Relaxed surfaces of PbMgSc4K6S12 (P2/m)

Miller indices refer to the conventional cell with roughly a = 6.6 Å, b = 11.5 Å, c = 7.6 Å, beta = 106.9°. A slab's termination, or an adsorbate's site, needn't be the most stable one. Unless it was free, the lattice is the bulk crystal's, which may come from another functional.

A (10-1) slab (12 K, 2 Mg, 2 Pb, 24 S and 8 Sc atoms), relaxed in r2SCAN with the first 12 atoms held:
48
Lattice="8.5324 0 0 0 11.6247 0 0 0 26.9454" pbc="T T F"
S 8.481 1.96 13.473
S 8.521 5.812 13.518
S 8.481 9.665 13.473
Mg 1.743 0 13.702
K 6.009 0 13.702
Sc 1.743 3.736 13.702
K 6.009 3.853 13.702
K 6.009 7.772 13.702
Sc 1.743 7.889 13.702
S 3.538 1.96 13.931
S 3.498 5.812 13.886
S 3.538 9.665 13.931
K 2.108 0.084 7.709
S 4.982 1.818 7.666
K 2.48 3.868 7.74
S 8.338 5.656 7.687
S 4.875 5.958 7.785
K 2.088 7.672 7.841
S 7.988 9.686 7.936
S 8.518 2.115 8.212
Sc 6.561 3.773 8.187
Sc 6.79 7.443 8.231
Mg 6.864 0.328 8.33
S 6.58 3.707 10.633
S 6.58 7.899 10.634
S 6.736 0.008 10.767
K 4.214 1.786 10.763
Pb 0.086 5.742 10.813
K 4.186 5.815 10.848
Sc 0.014 1.914 10.874
Sc 8.472 9.734 10.875
K 4.22 9.84 10.863
S 1.7 11.595 10.882
S 1.919 3.644 11.137
S 1.866 8.004 11.051
Sc 3.54 1.993 16.345
S 1.609 7.884 16.348
Sc 3.24 9.661 16.34
S 1.754 3.745 16.428
S 1.882 0.064 16.569
Pb 3.616 5.647 16.562
K 7.889 5.745 16.685
K 7.975 9.911 16.656
K 8.015 1.91 16.819
S 5.446 3.505 16.779
S 5.463 0.185 17.107
S 5.358 8.358 17.118
S 4.983 10.104 18.221

A (131) slab (24 K, 4 Mg, 4 Pb, 48 S and 16 Sc atoms), relaxed in r2SCAN:
96
Lattice="11.4917 0 0 4.0091 17.2023 0 0 0 24.6015" pbc="T T F"
K 4.597 4.938 7.703
K 9.866 10.508 7.667
K 12.404 13.457 7.733
S 9.155 13.72 7.743
K 15.006 16.403 7.704
S 11.811 16.719 7.688
K 2.056 2.058 7.774
S 1.387 5.14 7.777
K 7.238 7.702 7.792
S 4.06 8.094 7.8
S 6.602 10.955 7.79
S 10.344 2.284 7.851
S 4.05 13.262 8.15
S 5.24 1.83 8.241
S 7.788 4.637 8.168
S 12.981 10.407 8.244
Sc 4.078 10.498 8.247
S 6.618 16.062 8.214
Pb 9.291 16.346 8.243
Sc 7.891 2.144 8.346
Sc 10.435 4.855 8.301
S 10.341 7.482 8.266
Mg 13.013 7.63 8.318
Sc 6.647 13.4 8.292
S 7.788 2.023 10.789
K 2.032 4.641 10.792
S 10.385 4.917 10.776
K 4.599 7.435 10.762
Sc 10.321 7.479 10.785
S 12.937 7.776 10.834
K 7.213 10.334 10.786
Sc 12.892 10.309 10.775
S 4.047 10.576 10.76
K 9.795 13.247 10.799
S 6.688 13.499 10.771
K 12.395 16.155 10.788
S 9.24 16.353 10.835
K 10.958 1.837 10.852
Mg 7.738 4.69 10.868
Pb 3.959 13.307 10.869
S 2.596 1.538 10.981
Sc 5.17 1.886 10.951
S 10.321 10.159 10.993
S 4.031 15.947 11.029
Sc 6.619 16.248 10.978
S 5.135 4.41 11.062
S 7.736 7.313 11.081
S 12.845 12.995 11.07
S 5.199 1.821 13.54
S 12.989 10.439 13.532
S 6.607 16.121 13.521
S 7.738 4.694 13.621
Sc 7.724 7.185 13.623
S 10.312 7.487 13.573
S 4.022 13.275 13.609
Mg 2.595 1.542 13.734
Sc 5.164 4.345 13.65
K 10.867 4.394 13.749
Pb 10.384 10.126 13.733
S 11.441 1.314 13.825
K 8.302 1.59 13.81
S 2.546 4.208 13.813
S 5.102 7.08 13.767
K 1.948 7.279 13.814
S 7.655 9.934 13.83
K 4.548 10.187 13.802
S 10.296 12.858 13.842
K 7.13 13.1 13.815
Sc 12.943 13.125 13.827
S 12.898 15.657 13.768
Sc 4.022 15.954 13.817
K 9.743 15.999 13.84
Sc 11.391 1.377 16.301
Sc 2.443 4.087 16.256
Sc 7.696 10.033 16.309
Mg 12.822 15.803 16.283
S 4.002 15.951 16.336
S 2.546 1.594 16.434
S 5.094 4.401 16.361
Pb 5.052 7.087 16.359
S 7.724 7.371 16.388
Sc 10.265 12.935 16.354
S 12.854 13.026 16.357
S 10.293 10.171 16.452
S 8.947 1.092 16.824
S 11.482 3.947 16.75
K 8.278 4.173 16.828
S 7.741 12.478 16.811
S 10.283 15.34 16.801
K 7.105 15.732 16.809
K 5.736 1.293 16.898
S 2.532 6.714 16.913
K 10.829 7.031 16.897
S 5.188 9.714 16.859
K 13.43 9.977 16.868
K 4.476 12.925 16.934

A (10-1) slab (12 K, 2 Mg, 2 Pb, 24 S and 8 Sc atoms), relaxed in r2SCAN with the first 24 atoms held:
48
Lattice="8.5324 0 0 0 11.6247 0 0 0 24.5576" pbc="T T F"
S 6.71 3.827 10.626
S 6.71 7.798 10.626
S 6.763 0 10.671
Sc 0 1.839 10.855
K 4.266 1.87 10.855
Pb 0 5.812 10.855
K 4.266 5.812 10.855
Sc 0 9.786 10.855
K 4.266 9.755 10.855
S 1.77 0 11.04
S 1.823 3.827 11.085
S 1.823 7.798 11.085
S 8.481 1.96 13.473
S 8.521 5.812 13.518
S 8.481 9.665 13.473
Mg 1.743 0 13.702
K 6.009 0 13.702
Sc 1.743 3.736 13.702
K 6.009 3.853 13.702
K 6.009 7.772 13.702
Sc 1.743 7.889 13.702
S 3.538 1.96 13.931
S 3.498 5.812 13.886
S 3.538 9.665 13.931
K 2.466 0 7.743
K 2.533 3.858 7.688
S 5.155 5.812 7.728
K 2.533 7.767 7.688
S 5.064 1.974 7.79
S 5.064 9.651 7.79
Sc 6.693 3.795 8.149
Sc 6.693 7.83 8.149
Mg 6.706 0 8.203
S 0.032 5.812 8.18
S 0.017 1.982 8.25
S 0.017 9.643 8.25
Sc 3.544 1.831 16.359
S 1.746 3.821 16.403
Pb 3.612 5.812 16.423
S 1.746 7.804 16.403
Sc 3.544 9.793 16.359
S 1.78 0 16.495
K 7.826 1.894 16.736
K 7.826 9.731 16.736
S 5.244 0 16.781
K 7.816 5.812 16.831
S 5.224 3.795 16.936
S 5.224 7.83 16.936

A (110) slab (24 K, 4 Mg, 4 Pb, 48 S and 16 Sc atoms), relaxed in r2SCAN:
96
Lattice="13.4051 0 0 -2.2103 15.0528 0 0 0 26.7529" pbc="T T F"
Pb 5.968 14.232 7.755
S 5.223 6.98 8.041
S 3.709 12.968 8.025
S 11.986 6.835 8.11
S 10.369 12.973 8.075
K 1.634 10.602 8.265
K 8.42 10.577 8.338
K 2.516 3.312 8.448
K 9.362 3.274 8.479
Mg -1.054 14.099 8.487
S 7.153 1.118 9.241
S 0.412 1.151 9.245
S -0.657 8.432 9.251
S 6.047 8.477 9.267
Sc 2.957 14.594 9.773
Sc 9.573 14.635 9.836
S 0.654 13.336 9.92
S 8.55 5.856 9.996
S 7.308 13.368 9.953
S 1.807 5.862 10.072
Sc 3.832 7.243 10.057
Sc 10.56 7.255 10.088
K 6.164 3.763 10.35
K 12.808 3.84 10.449
K 5.022 11.152 10.374
K 11.713 11.16 10.461
S 3.792 1.556 10.718
S 10.571 1.581 10.851
S 2.579 9.209 10.928
S 9.394 9.192 11.041
Sc 8.469 0.249 11.512
Sc 7.381 7.625 11.54
Sc 1.647 0.314 11.556
Sc 0.582 7.648 11.584
S 4.114 13.744 11.744
S 5.218 6.203 11.825
S 10.693 13.884 11.865
S 11.783 6.354 12.012
K 2.803 4.218 12.428
K 9.567 4.256 12.396
K 8.43 11.81 12.434
K 1.634 11.791 12.451
S 0.533 2.128 12.95
S 7.474 2.17 12.901
S -0.544 9.568 13.026
S 6.407 9.603 12.984
Pb 5.026 0.752 13.263
Mg 11.718 0.76 13.256
Mg 10.663 8.246 13.497
Pb 3.95 8.254 13.49
S 7.309 14.491 13.726
S 8.443 6.878 13.803
S 0.359 14.456 13.769
S 1.501 6.837 13.852
K 6.173 4.789 14.325
K -1.665 12.249 14.319
K 5.131 12.269 14.302
K -0.592 4.75 14.357
S 10.598 2.652 14.741
S 3.757 2.804 14.928
S 9.478 10.176 14.888
S 2.651 10.315 15.009
Sc 1.595 1.382 15.213
Sc 8.394 1.358 15.168
Sc 7.329 8.692 15.197
Sc 0.507 8.757 15.241
S 10.777 14.868 15.712
S 4.187 14.85 15.825
S 11.81 7.426 15.901
S 5.184 7.451 16.035
K 9.573 5.167 16.304
K 8.457 12.899 16.292
K 2.812 5.244 16.403
K 1.743 12.907 16.379
Sc 5.143 1.763 16.696
Sc 11.82 1.751 16.664
S 7.169 3.145 16.681
S 0.426 3.151 16.756
S -0.542 10.691 16.8
S 6.111 10.724 16.833
Sc 10.598 9.424 16.917
Sc 3.809 9.466 16.98
S 2.928 0.53 17.486
S 9.632 0.575 17.502
S 1.823 7.888 17.512
S 8.564 7.856 17.508
K -0.386 5.732 18.274
K 6.459 5.695 18.305
Mg 7.819 9.961 18.266
K -1.655 13.483 18.414
K 5.132 13.457 18.488
S 10.395 2.172 18.642
S 3.753 2.027 18.711
S 3.056 11.092 18.728
S 9.802 11.087 18.678
Pb 0.798 9.828 18.998

A (021) slab (18 K, 3 Mg, 3 Pb, 36 S and 12 Sc atoms), relaxed in r2SCAN with the first 24 atoms held:
72
Lattice="6.6755 0 0 2.237 18.6254 0 0 0 28.5333" pbc="T T F"
Mg 1.119 5.685 12.321
Pb 2.237 14.998 12.321
S 6.661 3.36 12.972
S 7.765 12.637 12.977
K 5.566 0.438 13.061
K 6.684 9.695 13.131
S 5.538 6.789 13.203
S 6.648 16.092 13.195
Sc 4.456 4.537 13.758
Sc 5.575 13.702 13.944
S 3.309 2.176 14.416
S 4.442 11.491 14.451
K 3.347 8.528 14.592
K 4.465 17.84 14.592
S 2.251 5.564 14.733
S 3.385 14.879 14.768
Sc 1.119 3.354 15.24
Sc 2.237 12.518 15.426
S 6.72 0.963 15.989
S 7.831 10.266 15.981
K 6.684 7.36 16.053
K 7.803 16.617 16.123
S 5.604 4.418 16.206
S 6.707 13.695 16.212
Pb 4.346 9.236 7.82
K 2.076 4.234 8.393
K 3.253 13.524 8.37
S 4.381 16.311 8.419
S 1.004 1.185 8.516
S 3.258 6.965 8.488
Mg 5.17 18.513 8.456
S 2.149 10.426 8.65
Sc 2.378 17.517 9.485
Sc 1.296 8.145 9.619
S 7.757 15.296 9.65
S 6.696 5.94 9.856
K 5.642 3.035 10.035
K 6.791 12.242 10.011
S 4.587 0.008 10.126
S 5.657 9.249 10.189
Sc 4.533 6.88 10.847
Sc 5.638 16.172 10.769
S 4.632 13.896 11.345
S 3.382 4.625 11.387
K 2.247 1.806 11.521
K 3.399 10.99 11.565
S 3.523 17.505 11.648
S 2.333 8.052 11.785
Mg 5.565 11.387 16.813
Pb 4.406 2.106 16.893
S 4.429 9.045 17.336
S 5.434 18.194 17.465
K 3.308 6.07 17.681
K 4.426 15.286 17.772
S 3.331 12.372 17.88
S 2.051 3.077 17.996
Sc 2.204 9.997 18.289
Sc 1.025 0.648 18.392
S 1.046 7.756 18.85
S 2.097 17.042 18.931
K 7.742 14.088 19.115
K 6.53 4.913 19.203
Sc 5.699 8.977 19.425
S 6.823 11.193 19.425
S 5.719 1.843 19.647
Sc 6.765 18.256 19.563
S 2.315 0.1 20.823
S 4.302 7.381 20.763
S 3.516 9.332 20.751
K 4.344 12.213 20.879
S 5.336 16.781 20.941
K 3.178 2.988 20.973
